Relaxed structures from a DFT study of Cl on C's site in C (Fd-3m)

They can include metastable forms and reference structures, such as a clean host or a free molecule. Learned potentials proposed many of the starting structures, and made any amorphous part.

A periodic cell (C255Cl, charge -1, net moment 2 μB), relaxed in r2SCAN:
256
Lattice="-7.1201 7.1201 7.1201 7.1201 -7.1201 7.1201 7.1201 7.1201 -7.1201" pbc="T T T"
C 6.227 6.231 -6.228
C 7.117 5.342 -5.341
C 5.338 7.12 -5.338
C 5.338 5.337 -3.563
C 3.563 7.125 -3.559
C 7.116 7.121 -3.563
C 3.563 10.675 -3.56
C 4.447 4.446 -2.674
C 8.01 4.446 -2.677
C 2.678 6.242 -2.67
C 6.229 6.225 -2.677
C 4.451 8.011 -2.673
C 3.554 1.78 -1.781
C 10.668 1.772 -1.761
C 5.339 3.547 -1.793
C 1.792 3.576 -1.763
C 8.904 3.556 -1.784
C 3.562 5.342 -1.783
C 7.121 5.327 -1.794
C 1.782 7.129 -1.778
C 5.34 7.115 -1.788
C 3.559 8.901 -1.783
C 2.663 0.895 -0.891
C 9.772 0.893 -0.866
C 4.447 2.665 -0.894
C 8.01 2.662 -0.893
C 6.228 4.425 -0.915
C 2.677 4.456 -0.883
C 0.893 6.25 -0.876
C 4.451 6.221 -0.903
C 8.013 6.217 -0.909
C 2.668 8.012 -0.895
C 6.231 8 -0.903
C 4.448 9.789 -0.896
C 0.922 2.69 -0.84
C 3.555 0.004 -0.004
C 7.117 -0.002 0.003
C 10.677 -0.004 0.011
C 1.794 1.789 0.023
C 5.338 1.776 -0.003
C 8.889 1.776 0.012
C 7.121 3.545 -0.013
C 0.007 3.587 0.036
C 3.562 3.556 0.002
C 1.782 5.348 0.009
C 5.343 5.299 -0.04
C 8.902 5.332 -0.008
C 0.001 7.135 0.013
C 3.558 7.117 -0.009
C 7.127 7.093 -0.035
C 1.769 8.904 -0.011
C 5.338 8.89 -0.011
C 6.225 6.161 0.821
C 2.666 -0.884 0.887
C 6.227 -0.889 0.891
C 9.786 -0.893 0.896
C 0.89 0.894 0.895
C 4.448 0.89 0.889
C 8.003 0.889 0.896
C 11.568 0.891 0.897
C -0.889 2.68 0.904
C 2.678 2.669 0.902
C 6.229 2.663 0.885
C 9.788 2.668 0.896
C 4.451 4.437 0.881
C 8.013 4.43 0.877
C 0.893 4.463 0.91
C 2.672 6.231 0.892
C -0.892 6.255 0.916
C 0.89 8.018 0.894
C 4.452 7.995 0.87
C -0.892 9.792 0.892
C 2.652 9.787 0.867
C 0.885 11.573 0.887
C 5.346 7.029 1.689
C 3.557 -1.769 1.776
C 7.114 -1.781 1.788
C 10.675 -1.785 1.784
C 1.776 0.004 1.78
C 5.338 0.001 1.781
C 8.896 0 1.784
C -0.001 1.783 1.786
C 3.563 1.78 1.785
C 7.116 1.776 1.782
C 10.679 1.779 1.784
C -1.78 3.565 1.789
C 1.782 3.562 1.789
C 5.34 3.551 1.775
C 8.902 3.551 1.779
C 3.558 5.33 1.778
C 7.127 5.305 1.753
C 0.001 5.353 1.795
C -1.781 7.133 1.794
C 1.784 7.124 1.785
C 0 8.904 1.784
C 3.548 8.908 1.762
C -1.784 10.676 1.784
C 1.774 10.684 1.776
C 6.352 7.75 2.411
C 4.289 9.948 2.513
C 6.225 -2.662 2.692
C 9.783 -2.671 2.675
C 2.652 -2.647 2.674
C 0.883 -0.884 2.67
C 4.448 -0.883 2.672
C 8.01 -0.886 2.675
C 11.568 -0.891 2.671
C -0.892 0.891 2.672
C 2.669 0.891 2.671
C 6.228 0.891 2.671
C 9.789 0.891 2.672
C -2.669 2.669 2.674
C 0.889 2.671 2.674
C 4.451 2.666 2.671
C 8.009 2.666 2.67
C 2.668 4.445 2.673
C 6.231 4.436 2.66
C 9.798 4.438 2.671
C -0.891 4.455 2.678
C -2.673 6.234 2.675
C 0.89 6.234 2.678
C 4.452 6.21 2.655
C 8.042 6.18 2.651
C -0.892 8.016 2.677
C 2.676 8.013 2.673
C 0.89 9.791 2.669
C -0.892 11.568 2.669
C 7.147 7.046 3.492
C 10.674 -3.562 3.561
C 3.548 -3.542 3.553
C 7.147 -3.486 3.629
C 1.769 -1.768 3.556
C 5.338 -1.769 3.57
C 8.914 -1.758 3.569
C 3.559 0.003 3.56
C 7.119 0.005 3.564
C -1.78 1.78 3.56
C 1.779 1.78 3.56
C 5.34 1.78 3.56
C 8.899 1.78 3.56
C -0.004 3.559 3.564
C 3.559 3.557 3.561
C 7.119 3.555 3.557
C -1.782 5.343 3.564
C 1.769 5.328 3.565
C 5.338 5.328 3.551
C 8.914 5.318 3.552
C 0 7.123 3.565
C 3.548 7.102 3.568
C -1.783 8.9 3.56
C 1.784 8.9 3.56
C 0 10.677 3.556
C 2.668 -0.885 4.448
C 0.889 0.889 4.447
C 4.451 0.893 4.45
C -0.892 2.669 4.449
C 2.669 2.668 4.45
C 6.228 2.669 4.449
C 9.789 2.669 4.449
C 4.448 4.443 4.449
C 8.01 4.446 4.446
C 2.652 6.207 4.447
C 6.225 6.222 4.429
C -2.675 8.012 4.449
C -0.892 9.784 4.444
C 2.676 9.787 4.447
C 9.783 -4.447 4.453
C 4.452 -2.65 4.466
C 8.042 -2.62 4.47
C 6.231 -0.876 4.461
C 8.009 0.894 4.451
C 0.883 4.444 4.451
C -2.672 4.451 4.45
C -0.892 6.232 4.452
C 0.89 8.009 4.452
C 4.289 7.852 4.608
C 6.352 -4.19 4.71
C 3.558 -1.77 5.343
C 1.782 -0.002 5.332
C 5.34 0.009 5.346
C -0.001 1.777 5.335
C 3.563 1.78 5.336
C 7.116 1.783 5.339
C -1.782 3.56 5.339
C 1.776 3.556 5.34
C 5.338 3.558 5.34
C 8.896 3.56 5.337
C -3.565 5.345 5.337
C -0.004 5.338 5.342
C 3.557 5.329 5.345
C 7.114 5.341 5.333
C -1.784 7.124 5.337
C 1.774 7.116 5.345
C 0 8.896 5.337
C 7.147 -5.272 5.414
C 5.346 -3.469 5.431
C 7.127 -1.745 5.368
C 5.324 7.101 5.36
C 6.225 -6.208 6.239
C 2.672 -2.672 6.229
C 4.451 -0.877 6.24
C 2.678 0.891 6.219
C 6.229 0.897 6.236
C 0.89 2.665 6.226
C 4.448 2.67 6.232
C 8.003 2.671 6.224
C -0.893 4.449 6.229
C 2.666 4.444 6.234
C 6.227 4.449 6.23
C -4.455 4.453 6.225
C -2.673 6.238 6.223
C 0.885 6.227 6.234
C 8.001 6.236 6.224
C -0.892 8.008 6.229
C 4.452 -4.435 6.25
C 6.225 -2.601 6.3
C 4.455 6.206 6.255
C 7.114 -7.112 7.12
C 5.338 -5.33 7.132
C 3.558 -3.557 7.13
C 3.562 0.004 7.119
C 1.794 1.771 7.098
C 5.338 1.784 7.124
C -3.563 3.564 7.11
C -0.006 3.552 7.121
C 3.555 3.556 7.125
C 7.117 3.561 7.118
C -5.346 5.344 7.116
C 1.774 5.336 7.125
C 5.336 5.327 7.134
C -1.784 5.353 7.107
C 5.343 -1.739 7.161
C 4.451 -2.661 8.024
C 2.677 -0.896 8.004
C 0.922 0.87 7.961
C 4.447 0.895 8.015
C -0.895 2.648 8.002
C 2.663 2.665 8.012
C 0.881 4.444 8.017
C 4.447 4.442 8.018
C -2.666 4.474 7.986
C 0.027 1.712 8.827
C 3.562 -1.782 8.904
C 1.792 -0.016 8.884
C 3.554 1.78 8.902
C -1.796 3.579 8.881
C 1.763 3.552 8.909
C 2.663 0.887 9.788
C 0.863 2.652 9.808
C 4.445 2.668 9.792
C 3.554 0.001 10.68
Cl -1.377 1.78 10.681
C 1.766 1.78 10.681
C 2.663 -0.889 11.566
C 0.863 0.908 11.553
C 1.763 0.008 12.453
